Relaxed point defects in V5Ga2C3 (R-3m)

Each is one defect in a periodic cell, named by the atoms that it adds and removes. Nearby atoms may have rearranged, and its site needn't be the most stable one. Unless it was free, the lattice is the bulk crystal's, which may come from another functional.

Cl in place of one C atom (C26ClGa18V45), relaxed in r2SCAN:
90
Lattice="-2.9192 3.3708 15.1814 -7.2979 -4.2135 15.1814 -1.4596 -0.8427 30.3628" pbc="T T T"
V -2.913 -1.682 6.511
V -1.46 0.835 6.512
C -1.46 -0.843 7.612
Ga -2.932 -1.693 10.773
Ga -1.455 0.843 10.778
V -4.379 -2.528 12.894
V -2.927 -0.016 12.854
C -5.838 -3.37 13.937
C -4.379 -0.843 13.937
C -1.46 -0.843 13.931
C -2.946 1.701 13.894
V -1.589 0.918 15.018
V -7.289 -4.208 15.181
V -2.906 -1.678 15.163
V -4.379 0.832 15.181
C -4.378 -2.528 16.398
C -2.909 0.015 16.391
V -5.819 -3.36 17.487
V -4.377 -0.865 17.488
V -2.925 1.689 17.452
V -1.675 -0.967 17.642
Ga -7.294 -4.211 19.586
Ga -4.379 0.837 19.586
Ga -5.776 -1.723 19.653
Ga -2.982 -1.722 19.653
V -5.842 -3.373 21.71
V -7.292 -0.846 21.676
V -4.379 -0.839 21.71
V -1.465 -0.846 21.677
V -2.926 1.689 21.693
C -7.301 -2.526 22.786
C -4.379 -2.528 22.798
C -5.841 0.001 22.785
C -2.916 0.001 22.786
V -7.299 -4.214 23.883
V -5.844 -1.682 23.883
V -2.915 -1.683 23.883
V -4.38 0.844 23.882
Ga -5.842 -3.373 25.96
Ga -7.301 -0.828 25.954
Ga -4.387 -0.837 25.953
Ga -1.449 -0.836 25.951
Ga -2.916 1.689 25.959
V -8.748 -1.671 28.036
V -5.849 -1.671 28.036
V -2.92 -1.686 28.034
V -4.397 0.844 28.035
V -7.298 -4.213 28.061
C -7.298 -2.528 29.113
C -4.353 -2.513 29.076
C -5.839 0 29.118
C -2.919 -0.031 29.075
V -5.709 -3.296 30.2
V -2.918 1.536 30.199
V -7.298 -0.857 30.346
V -4.388 -0.837 30.363
C -8.765 -1.701 31.573
C -5.83 -1.701 31.573
C -2.918 -1.685 31.579
C -4.361 0.844 31.572
Cl -7.299 -4.214 31.715
V -4.371 -2.524 32.634
V -2.919 -0.007 32.633
V -5.857 0.012 32.669
V -7.296 -2.28 32.823
Ga -8.793 -3.351 34.792
Ga -5.803 -3.351 34.791
Ga -7.299 -0.77 34.834
Ga -4.384 -0.84 34.768
V -7.298 -2.521 36.857
V -5.835 -0.002 36.892
C -7.298 -4.214 37.945
C -8.757 -1.689 37.967
C -5.839 -1.689 37.966
C -4.376 0.845 37.968
V -8.753 -3.373 39.052
V -5.842 -3.373 39.05
V -7.298 -0.849 39.065
V -4.378 -0.844 39.063
Ga -7.287 -2.538 41.136
Ga -5.838 -0.01 41.134
V -8.74 -3.369 43.218
V -7.291 -0.859 43.217
C -8.757 -1.685 44.294
V -7.31 -2.521 45.527
C -8.775 -3.369 46.755
C -7.307 -0.828 46.755
V -8.542 -1.808 48.005
Ga -10.218 -2.569 49.973
V -10.217 -2.523 54.234
